Relaxed crystal structures

MgFeO3 (R3), relaxed in r2SCAN+U:
{"group": "R3", "cell": {"a": 5.025, "c": 13.64}, "sites": [["Mg", "3a", 0, 0, 0.36], ["Mg", "3a", 0, 0, 0.6443], ["Fe", "3a", 0, 0, 0.1508], ["Fe", "3a", 0, 0, 0.8489], ["O", "9b", 0.3308, 0.0384, 0.2504], ["O", "9b", 0.7053, 0.995, 0.7584]]}

Mg2FeO4 (C2/c), relaxed in r2SCAN+U:
{"group": "C2/c", "cell": {"a": 8.211, "b": 8.255, "c": 5.939, "beta": 132.88}, "sites": [["Mg", "4a", 0, 0, 0], ["Mg", "4e", 0, 0.3909, 0.25], ["Fe", "4c", 0.25, 0.25, 0], ["O", "8f", 0.0206, 0.2488, 0.9988], ["O", "8f", 0.2334, 0.0259, 0.9737]]}

Mg3Fe3O8 (C2/m), relaxed in r2SCAN+U:
{"group": "C2/m", "cell": {"a": 10.411, "b": 5.905, "c": 5.924, "beta": 124.61}, "sites": [["Fe", "2a", 0, 0, 0], ["Mg", "2c", 0, 0, 0.5], ["Fe", "4f", 0.25, 0.25, 0.5], ["Mg", "4i", 0.6237, 0, 0.8862], ["O", "8j", 0.0117, 0.2269, 0.2457], ["O", "4i", 0.7538, 0, 0.7391], ["O", "4i", 0.7603, 0, 0.2864]]}

MgFe3O6 (R3), relaxed in r2SCAN+U:
{"group": "R3", "cell": {"a": 5.036, "c": 27.333}, "sites": [["Mg", "3a", 0, 0, 0.074], ["Fe", "3a", 0, 0, 0.1786], ["Mg", "3a", 0, 0, 0.3263], ["Fe", "3a", 0, 0, 0.4304], ["Fe", "3a", 0, 0, 0.5746], ["Fe", "3a", 0, 0, 0.6774], ["Fe", "3a", 0, 0, 0.8239], ["Fe", "3a", 0, 0, 0.9299], ["O", "9b", 0.687, 0.9923, 0.1283], ["O", "9b", 0.292, -0.0385, 0.3771], ["O", "9b", 0.6975, -0.0179, 0.6299], ["O", "9b", 0.3015, -0.0059, 0.8789]]}

Mg4Fe3O8 (Immm), relaxed in r2SCAN+U:
{"group": "Immm", "cell": {"a": 5.918, "b": 5.922, "c": 8.562}, "sites": [["Fe", "2a", 0, 0, 0], ["Fe", "2b", 0, 0.5, 0.5], ["Fe", "2d", 0.5, 0, 0.5], ["Mg", "8k", 0.25, 0.25, 0.25], ["O", "4i", 0, 0, 0.2324], ["O", "4j", 0.5, 0, 0.2421], ["O", "8n", 0.2465, 0.2367, 0]]}
